Relaxed structures: Pmc21 ScAlN2(100) [wurtzite (11-20)] on Cm ScAl3N4(010) [wurtzite (11-20)]

4 cells of ScAlN2(100) on 2 of ScAl3N4(010), with [012] along [001]; the film is strained by +0.4% and −3.6% in the plane and +1.8% along its normal. The learned potential PET-MAD placed the film on the substrate, for up to three pairs of terminations. DFT then relaxed up to 6 Å on each side of the interface, with the rest of the substrate held and the rest of the film rigid, and the same atoms of each slab alone.

The strained slab of Pmc21 ScAlN2(100) [wurtzite (11-20)] alone (48 Al, 96 N and 48 Sc atoms), relaxed in r2SCAN+rVV10:
192
Lattice="-11.1839 0 0 -5.5923 -10.1111 0 0 0 32" pbc="T T F"
N -10.366 -9.886 6.681
N -6.357 -7.623 6.702
N -14.56 -7.359 6.681
N -10.551 -5.096 6.702
N -7.57 -4.831 6.681
N -3.561 -2.568 6.702
N -11.764 -2.303 6.681
N -7.755 -0.04 6.702
Al -13.143 -8.396 6.98
Al -4.781 -8.419 6.97
Al -8.975 -5.891 6.97
Al -6.153 -5.869 6.98
Al -1.986 -3.363 6.97
Al -10.347 -3.341 6.98
Al -6.179 -0.835 6.969
Al -3.357 -0.813 6.98
N -16.067 -9.586 8.436
Sc -10.343 -8.733 8.352
Sc -7.29 -8.272 8.363
N -12.212 -7.717 8.446
N -9.078 -7.058 8.436
Sc -14.537 -6.206 8.352
Sc -11.484 -5.744 8.363
N -5.222 -5.189 8.446
N -13.271 -4.53 8.436
Sc -7.547 -3.678 8.351
Sc -4.494 -3.217 8.363
N -9.415 -2.661 8.446
N -6.282 -2.002 8.436
Sc -11.74 -1.15 8.351
Sc -8.688 -0.689 8.363
N -2.425 -0.134 8.446
N -13.365 -10.099 10.076
N -10.444 -9.885 10.071
Al -4.807 -8.616 10.11
Al -13.006 -8.27 10.112
N -6.375 -7.572 10.076
N -14.638 -7.357 10.071
Al -9.001 -6.088 10.11
Al -6.016 -5.742 10.112
N -10.569 -5.044 10.076
N -7.648 -4.829 10.071
Al -2.011 -3.561 10.11
Al -10.21 -3.214 10.112
N -3.579 -2.516 10.076
N -11.841 -2.301 10.071
Al -6.205 -1.033 10.11
Al -3.219 -0.687 10.112
N -16.09 -9.597 11.773
Sc -10.376 -8.756 11.774
Sc -7.276 -8.237 11.772
N -12.237 -7.682 11.773
N -9.101 -7.069 11.773
Sc -14.569 -6.228 11.774
Sc -11.47 -5.709 11.772
N -5.247 -5.154 11.773
N -13.294 -4.541 11.773
Sc -7.579 -3.7 11.774
Sc -4.48 -3.182 11.772
N -9.441 -2.626 11.773
N -6.304 -2.014 11.773
Sc -11.773 -1.173 11.774
Sc -8.674 -0.654 11.772
N -2.451 -0.098 11.773
N -13.349 -10.1 13.463
N -10.447 -9.895 13.465
Al -4.806 -8.635 13.465
Al -13.001 -8.262 13.464
N -6.359 -7.572 13.463
N -14.641 -7.367 13.465
Al -9 -6.107 13.465
Al -6.011 -5.735 13.464
N -10.553 -5.045 13.463
N -7.651 -4.84 13.465
Al -2.01 -3.579 13.465
Al -10.204 -3.207 13.464
N -3.563 -2.517 13.463
N -11.844 -2.312 13.465
Al -6.204 -1.051 13.465
Al -3.215 -0.679 13.464
N -16.09 -9.597 15.155
Sc -10.376 -8.756 15.156
Sc -7.276 -8.237 15.154
N -12.237 -7.682 15.156
N -9.101 -7.069 15.155
Sc -14.569 -6.228 15.156
Sc -11.47 -5.709 15.154
N -5.247 -5.154 15.156
N -13.294 -4.541 15.155
Sc -7.579 -3.7 15.156
Sc -4.48 -3.182 15.154
N -9.441 -2.626 15.156
N -6.304 -2.014 15.155
Sc -11.773 -1.173 15.156
Sc -8.674 -0.654 15.154
N -2.451 -0.098 15.156
N -13.349 -10.1 16.845
N -10.447 -9.895 16.847
Al -4.806 -8.635 16.847
Al -13.001 -8.262 16.846
N -6.359 -7.572 16.845
N -14.641 -7.367 16.847
Al -9 -6.107 16.847
Al -6.011 -5.735 16.846
N -10.553 -5.045 16.845
N -7.651 -4.84 16.847
Al -2.01 -3.579 16.847
Al -10.204 -3.207 16.846
N -3.563 -2.517 16.845
N -11.844 -2.312 16.847
Al -6.204 -1.051 16.847
Al -3.215 -0.679 16.846
N -16.09 -9.597 18.538
Sc -10.376 -8.756 18.538
Sc -7.276 -8.237 18.537
N -12.237 -7.682 18.538
N -9.101 -7.069 18.538
Sc -14.569 -6.228 18.538
Sc -11.47 -5.709 18.537
N -5.247 -5.154 18.538
N -13.294 -4.541 18.538
Sc -7.579 -3.7 18.538
Sc -4.48 -3.182 18.537
N -9.441 -2.626 18.538
N -6.304 -2.014 18.538
Sc -11.773 -1.173 18.538
Sc -8.674 -0.654 18.537
N -2.451 -0.098 18.538
N -13.349 -10.1 20.227
N -10.447 -9.895 20.229
Al -4.806 -8.635 20.229
Al -13.001 -8.262 20.229
N -6.359 -7.572 20.227
N -14.641 -7.367 20.229
Al -9 -6.107 20.229
Al -6.011 -5.735 20.229
N -10.553 -5.045 20.227
N -7.651 -4.84 20.229
Al -2.01 -3.579 20.229
Al -10.204 -3.207 20.229
N -3.563 -2.517 20.227
N -11.844 -2.312 20.229
Al -6.204 -1.051 20.229
Al -3.215 -0.679 20.229
N -16.087 -9.596 21.897
Sc -10.37 -8.761 21.92
Sc -7.264 -8.243 21.921
N -12.234 -7.689 21.898
N -9.097 -7.068 21.897
Sc -14.564 -6.233 21.92
Sc -11.458 -5.715 21.921
N -5.244 -5.161 21.898
N -13.291 -4.54 21.897
Sc -7.574 -3.705 21.92
Sc -4.468 -3.187 21.921
N -9.437 -2.634 21.898
N -6.301 -2.012 21.897
Sc -11.768 -1.177 21.92
Sc -8.662 -0.659 21.921
N -2.447 -0.106 21.898
N -13.334 -10.104 23.644
N -10.437 -9.901 23.643
Al -15.969 -8.678 23.605
Al -12.959 -8.248 23.61
N -6.344 -7.576 23.644
N -14.631 -7.373 23.643
Al -8.979 -6.15 23.605
Al -5.969 -5.721 23.61
N -10.538 -5.048 23.644
N -7.641 -4.845 23.643
Al -13.173 -3.622 23.605
Al -10.163 -3.193 23.61
N -3.548 -2.52 23.644
N -11.835 -2.318 23.643
Al -6.183 -1.094 23.605
Al -3.172 -0.665 23.61
N -16.061 -9.711 25.188
N -12.135 -7.632 25.195
N -9.071 -7.183 25.188
N -5.145 -5.105 25.195
N -13.265 -4.655 25.188
N -9.339 -2.577 25.195
N -6.275 -2.128 25.188
N -2.349 -0.049 25.195
Sc -10.34 -8.748 25.311
Sc -7.235 -8.268 25.319
Sc -14.534 -6.221 25.311
Sc -11.429 -5.741 25.319
Sc -7.543 -3.693 25.311
Sc -4.439 -3.213 25.319
Sc -11.737 -1.165 25.311
Sc -8.633 -0.685 25.319

The interface (120 Al, 192 N and 72 Sc atoms), relaxed in r2SCAN+rVV10:
384
Lattice="-11.1839 0 0 -5.5923 -10.1111 0 0 0 51.84" pbc="T T F"
Sc -8.468 -5.122 6.712
Sc -2.876 -5.122 6.712
N -6.631 -0.705 6.793
N -1.039 -0.705 6.793
N -12.135 -5.64 6.996
N -6.543 -5.64 6.996
N -13.919 -8.177 7.078
N -8.327 -8.177 7.078
N -8.405 -3.184 7.073
N -2.813 -3.184 7.073
Al -13.763 -9.981 7.163
Al -8.171 -9.981 7.163
Al -12.369 -2.451 7.197
Al -6.777 -2.451 7.197
Al -12.293 -7.402 7.29
Al -6.701 -7.402 7.29
N -9.457 -5.697 8.407
N -3.865 -5.697 8.407
Sc -11.158 -0.051 8.388
Sc -5.566 -0.051 8.388
Al -14.947 -7.564 8.533
Al -9.355 -7.564 8.533
Al -11.202 -5.015 8.486
Al -5.61 -5.015 8.486
N -11.183 -3.051 8.541
N -5.591 -3.051 8.541
Al -9.316 -2.51 8.529
Al -3.724 -2.51 8.529
N -9.179 -0.597 8.526
N -3.587 -0.597 8.526
N -11.178 -8.078 8.584
N -5.586 -8.078 8.584
Al -13.936 -10.076 10.133
Al -8.344 -10.076 10.133
N -13.956 -8.103 10.137
N -8.364 -8.103 10.137
N -12.001 -5.588 10.13
N -6.409 -5.588 10.13
Sc -8.412 -5.071 10.065
Sc -2.82 -5.071 10.065
N -6.603 -0.631 10.065
N -1.012 -0.631 10.065
Al -12.09 -7.496 10.174
Al -6.498 -7.496 10.174
N -8.4 -2.994 10.152
N -2.808 -2.994 10.152
Al -12.14 -2.508 10.158
Al -6.548 -2.508 10.158
N -11.182 -8.033 11.719
N -5.59 -8.033 11.719
Al -14.914 -7.567 11.719
Al -9.322 -7.567 11.719
N -9.426 -5.697 11.719
N -3.834 -5.697 11.719
Al -11.147 -5.003 11.719
Al -5.555 -5.003 11.719
N -11.145 -3.044 11.719
N -5.553 -3.044 11.719
Al -9.278 -2.43 11.719
Al -3.686 -2.43 11.719
N -9.187 -0.528 11.719
N -3.595 -0.528 11.719
Sc -11.183 -0.002 11.719
Sc -5.591 -0.002 11.719
Al -13.943 -10.059 13.319
Al -8.351 -10.059 13.319
N -13.941 -8.099 13.319
N -8.349 -8.099 13.319
Al -12.074 -7.486 13.319
Al -6.482 -7.486 13.319
N -11.983 -5.584 13.319
N -6.391 -5.584 13.319
Sc -13.979 -5.057 13.319
Sc -8.387 -5.057 13.319
N -8.386 -2.977 13.319
N -2.794 -2.977 13.319
Al -12.117 -2.511 13.319
Al -6.525 -2.511 13.319
N -6.63 -0.641 13.319
N -1.038 -0.641 13.319
N -11.182 -8.033 14.92
N -5.59 -8.033 14.92
Al -14.914 -7.567 14.92
Al -9.322 -7.567 14.92
N -9.426 -5.697 14.92
N -3.834 -5.697 14.92
Al -11.147 -5.003 14.92
Al -5.555 -5.003 14.92
N -11.145 -3.044 14.92
N -5.553 -3.044 14.92
Al -9.278 -2.43 14.92
Al -3.686 -2.43 14.92
N -9.187 -0.528 14.92
N -3.595 -0.528 14.92
Sc -11.183 -0.002 14.92
Sc -5.591 -0.002 14.92
Al -13.943 -10.059 16.521
Al -8.351 -10.059 16.521
N -13.941 -8.099 16.521
N -8.349 -8.099 16.521
Al -12.074 -7.486 16.521
Al -6.482 -7.486 16.521
N -11.983 -5.584 16.521
N -6.391 -5.584 16.521
Sc -13.979 -5.057 16.521
Sc -8.387 -5.057 16.521
N -8.386 -2.977 16.521
N -2.794 -2.977 16.521
Al -12.117 -2.511 16.521
Al -6.525 -2.511 16.521
N -6.63 -0.641 16.521
N -1.038 -0.641 16.521
N -11.182 -8.033 18.122
N -5.59 -8.033 18.122
Al -14.914 -7.567 18.122
Al -9.322 -7.567 18.122
N -9.426 -5.697 18.122
N -3.834 -5.697 18.122
Al -11.147 -5.003 18.122
Al -5.555 -5.003 18.122
N -11.145 -3.044 18.122
N -5.553 -3.044 18.122
Al -9.278 -2.43 18.122
Al -3.686 -2.43 18.122
N -9.187 -0.528 18.122
N -3.595 -0.528 18.122
Sc -11.183 -0.002 18.122
Sc -5.591 -0.002 18.122
Al -13.955 -10.071 19.734
Al -8.346 -10.056 19.725
N -13.954 -8.105 19.717
N -8.354 -8.086 19.701
Al -12.089 -7.512 19.712
Al -6.483 -7.481 19.708
N -11.977 -5.603 19.706
N -6.404 -5.574 19.728
Sc -13.976 -5.077 19.728
N -8.391 -2.989 19.735
N -2.772 -2.997 19.672
Al -12.107 -2.49 19.719
Al -6.534 -2.505 19.712
N -6.625 -0.632 19.735
Sc -8.392 -5.061 19.759
N -1.02 -0.615 19.76
Al -9.357 -7.556 21.241
Al -3.671 -2.447 21.22
N -11.196 -8.074 21.285
N -5.622 -8.021 21.303
Al -14.944 -7.587 21.307
N -3.845 -5.718 21.317
Al -11.136 -5.005 21.269
Al -5.555 -4.995 21.341
N -11.164 -3.037 21.32
N -5.545 -3.035 21.291
Al -9.303 -2.438 21.342
N -9.229 -0.546 21.307
N -3.592 -0.545 21.314
Sc -5.617 -10.094 21.428
N -9.383 -5.664 21.438
Sc -5.614 -0.054 21.389
N -8.393 -8.079 22.835
N -11.985 -5.705 22.818
N -2.735 -3.081 22.77
Al -14.03 -10.099 22.949
N -13.995 -8.163 22.904
Al -12.141 -7.633 22.917
Al -6.551 -7.42 22.859
Sc -13.942 -5.182 22.929
Al -6.571 -2.575 22.9
Al -12.127 -2.397 22.939
Al -8.383 -10.072 22.958
N -6.354 -5.519 22.997
N -8.428 -2.979 22.99
N -6.719 -0.717 22.954
Sc -8.349 -5.014 23.124
N -1.048 -0.544 23.088
Al -9.605 -7.409 24.032
Al -3.895 -2.495 24.027
Al -11.127 -4.785 24.114
N -11.096 -8.321 24.355
N -5.539 -3.157 24.416
N -11.124 -2.997 24.409
N -3.667 -0.773 24.418
N -5.841 -7.885 24.455
Al -15.161 -7.779 24.471
N -9.354 -0.342 24.541
N -3.551 -5.931 24.568
Al -5.176 -5.018 24.621
Al -9.315 -2.234 24.582
Sc -5.621 -0.277 24.63
N -9.665 -5.697 24.653
Sc -5.868 -9.847 24.913
N -8.902 -2.711 26.387
Sc -13.591 -9.507 26.504
N -15.275 -8.19 26.484
Sc -6.27 -6.923 26.514
Sc -6.96 -3.76 26.482
N -1.587 -0.297 26.528
Sc -10.731 -8.2 26.604
Sc -14.277 -6.347 26.607
N -5.156 -5.141 26.572
Sc -9.806 -4.728 26.649
Sc -11.293 -1.961 26.596
Sc -3.469 -0.966 26.635
N -5.536 -0.24 26.665
N -12.614 -7.708 26.942
N -7.879 -5.594 26.972
N -11.414 -3.609 27.543
N -9.12 -8.519 27.965
N -3.4 -2.738 27.953
N -10.52 -0.679 28.104
Al -7.493 -9.405 28.191
Al -15.89 -8.925 28.203
N -6.326 -8.005 28.228
N -10.428 -6.065 28.153
Al -4.769 -4.091 28.166
N -6.326 -2.987 28.208
Al -9.002 -1.788 28.209
N -7.803 -0.4 28.24
Al -8.688 -6.647 28.322
Al -6.109 -1.136 28.267
Al -12.109 -6.707 28.429
N -13.548 -5.503 28.354
Al -13.027 -3.741 28.379
Sc -10.531 -4.411 29.718
Sc -10.139 -8.851 29.83
Sc -7.304 -3.897 29.841
Sc -11.47 -1.351 29.848
Sc -13.323 -9.364 29.921
N -15.175 -8.306 29.898
Sc -6.221 -6.877 29.924
N -5.028 -5.092 29.858
N -9.183 -2.755 29.873
Sc -3.431 -1.803 29.898
N -5.29 -0.692 29.939
N -2.119 -0.169 29.901
N -12.033 -7.743 29.995
Sc -14.459 -6.306 29.963
N -8.078 -5.902 29.968
N -12.347 -3.23 30.06
Al -7.718 -9.285 31.587
Al -15.912 -8.913 31.586
N -9.271 -8.223 31.585
N -6.368 -8.018 31.587
Al -11.912 -6.757 31.587
Al -8.922 -6.385 31.586
N -13.464 -5.695 31.585
N -10.562 -5.49 31.587
Al -4.921 -4.229 31.587
Al -13.116 -3.857 31.586
N -6.474 -3.167 31.585
N -3.572 -2.962 31.587
Al -9.115 -1.702 31.587
Al -6.126 -1.329 31.586
N -10.668 -0.639 31.585
N -7.766 -0.434 31.587
Sc -13.287 -9.406 33.278
Sc -10.187 -8.887 33.277
N -15.148 -8.332 33.278
N -12.012 -7.719 33.278
Sc -6.297 -6.878 33.278
Sc -14.381 -6.36 33.277
N -8.158 -5.804 33.278
N -5.022 -5.192 33.278
Sc -10.491 -4.351 33.278
Sc -7.391 -3.832 33.277
N -12.352 -3.276 33.278
N -9.216 -2.664 33.278
Sc -3.501 -1.823 33.278
Sc -11.585 -1.304 33.277
N -5.362 -0.749 33.278
N -2.226 -0.136 33.278
Al -7.718 -9.285 34.969
Al -15.912 -8.913 34.969
N -9.271 -8.223 34.967
N -6.368 -8.018 34.969
Al -11.912 -6.757 34.969
Al -8.922 -6.385 34.969
N -13.464 -5.695 34.967
N -10.562 -5.49 34.969
Al -4.921 -4.229 34.969
Al -13.116 -3.857 34.969
N -6.474 -3.167 34.967
N -3.572 -2.962 34.969
Al -9.115 -1.702 34.969
Al -6.126 -1.329 34.969
N -10.668 -0.639 34.967
N -7.766 -0.434 34.969
Sc -13.287 -9.406 36.661
Sc -10.187 -8.887 36.659
N -15.148 -8.332 36.66
N -12.012 -7.719 36.66
Sc -6.297 -6.878 36.661
Sc -14.381 -6.36 36.659
N -8.158 -5.804 36.66
N -5.022 -5.192 36.66
Sc -10.491 -4.351 36.661
Sc -7.391 -3.832 36.659
N -12.352 -3.276 36.66
N -9.216 -2.664 36.66
Sc -3.501 -1.823 36.661
Sc -11.585 -1.304 36.659
N -5.362 -0.749 36.66
N -2.226 -0.136 36.66
N -9.271 -8.223 38.35
N -13.464 -5.695 38.35
N -6.474 -3.167 38.35
N -10.668 -0.639 38.35
Al -7.718 -9.285 38.351
Al -15.912 -8.913 38.351
N -6.368 -8.018 38.352
Al -11.912 -6.757 38.351
Al -8.922 -6.385 38.351
N -10.562 -5.49 38.352
Al -4.921 -4.229 38.351
Al -13.116 -3.857 38.351
N -3.572 -2.962 38.352
Al -9.115 -1.702 38.351
Al -6.126 -1.329 38.351
N -7.766 -0.434 38.352
Sc -13.287 -9.406 40.043
Sc -10.187 -8.887 40.041
N -15.148 -8.332 40.042
N -12.012 -7.719 40.042
Sc -6.297 -6.878 40.043
Sc -14.381 -6.36 40.041
N -8.158 -5.804 40.042
N -5.022 -5.192 40.042
Sc -10.491 -4.351 40.043
Sc -7.391 -3.832 40.041
N -12.352 -3.276 40.042
N -9.216 -2.664 40.042
Sc -3.501 -1.823 40.043
Sc -11.585 -1.304 40.041
N -5.362 -0.749 40.042
N -2.226 -0.136 40.042
Al -7.714 -9.272 41.7
Al -15.912 -8.922 41.697
N -9.28 -8.225 41.745
N -6.36 -8.013 41.75
Al -11.908 -6.744 41.7
Al -8.922 -6.394 41.697
N -13.474 -5.697 41.745
N -10.554 -5.485 41.75
Al -4.918 -4.217 41.7
Al -13.116 -3.866 41.697
N -6.484 -3.17 41.745
N -3.564 -2.957 41.75
Al -9.112 -1.689 41.7
Al -6.126 -1.339 41.697
N -10.678 -0.642 41.745
N -7.758 -0.43 41.75
N -15.122 -8.368 43.369
N -11.992 -7.709 43.38
N -8.132 -5.841 43.369
N -5.002 -5.181 43.38
N -12.326 -3.313 43.369
N -9.195 -2.654 43.38
N -5.336 -0.785 43.369
N -2.205 -0.126 43.38
Sc -13.259 -9.386 43.464
Sc -10.204 -8.92 43.451
Sc -6.269 -6.859 43.464
Sc -14.398 -6.392 43.451
Sc -10.463 -4.331 43.464
Sc -7.408 -3.864 43.451
Sc -3.473 -1.803 43.464
Sc -11.601 -1.336 43.451
Al -16.062 -9.055 44.815
Al -7.693 -9.061 44.824
Al -11.887 -6.533 44.824
Al -9.072 -6.527 44.815
Al -13.266 -4 44.815
Al -4.897 -4.005 44.824
Al -9.091 -1.478 44.824
Al -6.276 -1.472 44.815
N -9.271 -8.277 45.116
N -6.286 -8.01 45.136
N -13.465 -5.749 45.116
N -10.48 -5.482 45.136
N -6.475 -3.221 45.116
N -3.49 -2.954 45.136
N -10.668 -0.694 45.116
N -7.684 -0.427 45.136

The strained slab of Pmc21 ScAlN2(100) [wurtzite (11-20)] alone (48 Al, 96 N and 48 Sc atoms), relaxed in r2SCAN+rVV10:
192
Lattice="-11.1839 0 0 -5.5923 -10.1111 0 0 0 32" pbc="T T F"
Sc -13.257 -9.38 6.704
Sc -10.146 -8.89 6.696
Sc -6.267 -6.852 6.704
Sc -14.339 -6.362 6.696
Sc -10.461 -4.325 6.704
Sc -7.349 -3.834 6.696
Sc -3.471 -1.797 6.704
Sc -11.543 -1.307 6.696
N -15.031 -8.262 6.82
N -11.971 -7.83 6.832
N -8.041 -5.734 6.82
N -4.981 -5.302 6.832
N -12.235 -3.207 6.82
N -9.175 -2.774 6.832
N -5.245 -0.679 6.82
N -2.185 -0.247 6.832
Al -7.696 -9.299 8.405
Al -15.873 -8.882 8.401
N -9.25 -8.205 8.36
N -6.353 -8.007 8.362
Al -11.89 -6.771 8.405
Al -8.883 -6.354 8.401
N -13.444 -5.677 8.36
N -10.547 -5.479 8.362
Al -4.9 -4.243 8.405
Al -13.077 -3.826 8.401
N -6.454 -3.149 8.36
N -3.557 -2.951 8.362
Al -9.094 -1.715 8.405
Al -6.087 -1.298 8.401
N -10.648 -0.621 8.36
N -7.751 -0.424 8.362
Sc -13.27 -9.391 10.074
Sc -10.168 -8.878 10.072
N -15.132 -8.325 10.101
N -11.994 -7.703 10.104
Sc -6.28 -6.864 10.074
Sc -14.362 -6.351 10.072
N -8.142 -5.797 10.101
N -5.004 -5.175 10.104
Sc -10.474 -4.336 10.074
Sc -7.372 -3.823 10.072
N -12.336 -3.269 10.101
N -9.198 -2.647 10.104
Sc -3.484 -1.808 10.074
Sc -11.566 -1.295 10.072
N -5.346 -0.741 10.101
N -2.208 -0.119 10.104
Al -7.712 -9.264 11.771
Al -15.906 -8.892 11.77
N -9.265 -8.202 11.769
N -6.362 -7.997 11.771
Al -11.906 -6.736 11.771
Al -8.916 -6.364 11.77
N -13.459 -5.674 11.769
N -10.556 -5.469 11.771
Al -4.916 -4.208 11.771
Al -13.11 -3.836 11.77
N -6.469 -3.146 11.769
N -3.566 -2.941 11.771
Al -9.11 -1.681 11.771
Al -6.12 -1.309 11.77
N -10.662 -0.619 11.769
N -7.76 -0.413 11.771
Sc -13.281 -9.385 13.462
Sc -10.181 -8.867 13.46
N -15.143 -8.311 13.462
N -12.006 -7.699 13.462
Sc -6.291 -6.857 13.462
Sc -14.375 -6.339 13.46
N -8.152 -5.783 13.462
N -5.016 -5.171 13.462
Sc -10.485 -4.33 13.462
Sc -7.385 -3.811 13.46
N -12.346 -3.256 13.462
N -9.21 -2.643 13.462
Sc -3.495 -1.802 13.462
Sc -11.579 -1.283 13.46
N -5.356 -0.728 13.462
N -2.22 -0.115 13.462
Al -7.712 -9.264 15.153
Al -15.906 -8.892 15.152
N -9.265 -8.202 15.151
N -6.362 -7.997 15.153
Al -11.906 -6.736 15.153
Al -8.916 -6.364 15.152
N -13.459 -5.674 15.151
N -10.556 -5.469 15.153
Al -4.916 -4.208 15.153
Al -13.11 -3.836 15.152
N -6.469 -3.146 15.151
N -3.566 -2.941 15.153
Al -9.11 -1.681 15.153
Al -6.12 -1.309 15.152
N -10.662 -0.619 15.151
N -7.76 -0.413 15.153
Sc -13.281 -9.385 16.844
Sc -10.181 -8.867 16.843
N -15.143 -8.311 16.844
N -12.006 -7.699 16.844
Sc -6.291 -6.857 16.844
Sc -14.375 -6.339 16.843
N -8.152 -5.783 16.844
N -5.016 -5.171 16.844
Sc -10.485 -4.33 16.844
Sc -7.385 -3.811 16.843
N -12.346 -3.256 16.844
N -9.21 -2.643 16.844
Sc -3.495 -1.802 16.844
Sc -11.579 -1.283 16.843
N -5.356 -0.728 16.844
N -2.22 -0.115 16.844
Al -7.712 -9.264 18.535
Al -15.906 -8.892 18.535
N -9.265 -8.202 18.533
N -6.362 -7.997 18.535
Al -11.906 -6.736 18.535
Al -8.916 -6.364 18.535
N -13.459 -5.674 18.533
N -10.556 -5.469 18.535
Al -4.916 -4.208 18.535
Al -13.11 -3.836 18.535
N -6.469 -3.146 18.533
N -3.566 -2.941 18.535
Al -9.11 -1.681 18.535
Al -6.12 -1.309 18.535
N -10.662 -0.619 18.533
N -7.76 -0.413 18.535
Sc -13.281 -9.385 20.227
Sc -10.181 -8.867 20.225
N -15.143 -8.311 20.226
N -12.006 -7.699 20.226
Sc -6.291 -6.857 20.227
Sc -14.375 -6.339 20.225
N -8.152 -5.783 20.226
N -5.016 -5.171 20.226
Sc -10.485 -4.33 20.227
Sc -7.385 -3.811 20.225
N -12.346 -3.256 20.226
N -9.21 -2.643 20.226
Sc -3.495 -1.802 20.227
Sc -11.579 -1.283 20.225
N -5.356 -0.728 20.226
N -2.22 -0.115 20.226
Al -7.708 -9.251 21.884
Al -15.906 -8.901 21.881
N -9.274 -8.204 21.929
N -6.354 -7.992 21.933
Al -11.902 -6.724 21.884
Al -8.916 -6.373 21.881
N -13.468 -5.676 21.929
N -10.548 -5.464 21.933
Al -4.912 -4.196 21.884
Al -13.11 -3.845 21.881
N -6.478 -3.149 21.929
N -3.558 -2.936 21.933
Al -9.106 -1.668 21.884
Al -6.12 -1.318 21.881
N -10.672 -0.621 21.929
N -7.752 -0.409 21.933
Sc -13.253 -9.366 23.648
Sc -10.198 -8.899 23.635
N -15.116 -8.348 23.553
N -11.986 -7.688 23.564
Sc -6.263 -6.838 23.648
Sc -14.392 -6.371 23.635
N -8.126 -5.82 23.553
N -4.996 -5.16 23.564
Sc -10.457 -4.31 23.648
Sc -7.402 -3.843 23.635
N -12.32 -3.292 23.553
N -9.19 -2.633 23.564
Sc -3.467 -1.782 23.648
Sc -11.596 -1.315 23.635
N -5.33 -0.764 23.553
N -2.2 -0.105 23.564
Al -16.056 -9.034 24.998
Al -7.687 -9.04 25.008
Al -11.881 -6.512 25.008
Al -9.066 -6.506 24.998
Al -13.26 -3.979 24.998
Al -4.891 -3.985 25.008
Al -9.085 -1.457 25.008
Al -6.27 -1.451 24.998
N -9.265 -8.256 25.299
N -6.28 -7.989 25.32
N -13.459 -5.728 25.299
N -10.474 -5.461 25.32
N -6.469 -3.201 25.299
N -3.484 -2.933 25.32
N -10.663 -0.673 25.299
N -7.678 -0.406 25.32
